Relaxed crystal structures

Na2RuSbO6 (R-3), relaxed in r2SCAN:
{"group": "R-3", "cell": {"a": 5.281, "c": 31.332}, "sites": [["Na", "6c", 0, 0, 0.0682], ["Na", "6c", 0, 0, 0.4288], ["Ru", "6c", 0, 0, 0.3312], ["Sb", "6c", 0, 0, 0.1697], ["O", "18f", 0.0076, 0.619, 0.0337], ["O", "18f", 0.0103, 0.6235, 0.5358]]}

Na2RuSbO6 (R-3), relaxed in HSE06:
{"group": "R-3", "cell": {"a": 5.26, "c": 31.73}, "sites": [["Na", "6c", 0, 0, 0.0679], ["Na", "6c", 0, 0, 0.4293], ["Ru", "6c", 0, 0, 0.3314], ["Sb", "6c", 0, 0, 0.1694], ["O", "18f", 0.0071, 0.6183, 0.033], ["O", "18f", 0.0096, 0.6225, 0.5352]]}

Li2RuSbO6 (R-3), relaxed in r2SCAN:
{"group": "R-3", "cell": {"a": 5.172, "c": 28.336}, "sites": [["Li", "6c", 0, 0, 0.0649], ["Li", "6c", 0, 0, 0.4329], ["Ru", "6c", 0, 0, 0.3305], ["Sb", "6c", 0, 0, 0.1714], ["O", "18f", 0.0096, 0.6352, 0.0371], ["O", "18f", 0.0153, 0.6441, 0.539]]}

K2RuSbO6 (R-3), relaxed in r2SCAN:
{"group": "R-3", "cell": {"a": 5.362, "c": 36.07}, "sites": [["K", "6c", 0, 0, 0.0691], ["K", "6c", 0, 0, 0.4277], ["Ru", "6c", 0, 0, 0.3324], ["Sb", "6c", 0, 0, 0.168], ["O", "18f", 0.0038, 0.6073, 0.0293], ["O", "18f", 0.0049, 0.6066, 0.5316]]}

Na2BiRuO6 (R-3), relaxed in r2SCAN:
{"group": "R-3", "cell": {"a": 5.408, "c": 31.336}, "sites": [["Na", "6c", 0, 0, 0.0665], ["Na", "6c", 0, 0, 0.4273], ["Ru", "6c", 0, 0, 0.3312], ["Bi", "6c", 0, 0, 0.1719], ["O", "18f", 0.0081, 0.6161, 0.033], ["O", "18f", 0.0185, 0.6371, 0.5384]]}

Na2RuNbO6 (R-3), relaxed in r2SCAN:
{"group": "R-3", "cell": {"a": 5.295, "c": 30.921}, "sites": [["Na", "6c", 0, 0, 0.0697], ["Na", "6c", 0, 0, 0.4292], ["Ru", "6c", 0, 0, 0.3312], ["Nb", "6c", 0, 0, 0.1761], ["O", "18f", 0.0077, 0.6188, 0.0341], ["O", "18f", 0.0124, 0.618, 0.5363]]}

K2RuSbO6 (P23), relaxed in r2SCAN:
{"group": "P23", "cell": {"a": 9.554}, "sites": [["K", "4e", 0.25, 0.25, 0.25], ["K", "4e", 0.843, 0.843, 0.843], ["K", "4e", 0.6524, 0.6524, 0.6524], ["Ru", "6g", 0.1546, 0, 0.5], ["Sb", "6h", 0.3423, 0.5, 0], ["O", "6f", 0.3646, 0, 0], ["O", "6i", 0.14, 0.5, 0.5], ["O", "12j", -0.0029, 0.3485, 0.2893], ["O", "12j", 0.5044, 0.155, 0.2069]]}

K2RuSbO6 (R3), relaxed in r2SCAN:
{"group": "R3", "cell": {"a": 5.348, "c": 18.179}, "sites": [["K", "3a", 0, 0, 0.142], ["K", "3a", 0, 0, 0.8566], ["Ru", "3a", 0, 0, 0.3346], ["Sb", "3a", 0, 0, 0.6625], ["O", "9b", 0.0009, 0.3938, 0.0599], ["O", "9b", 0.0096, 0.6128, -0.0625]]}
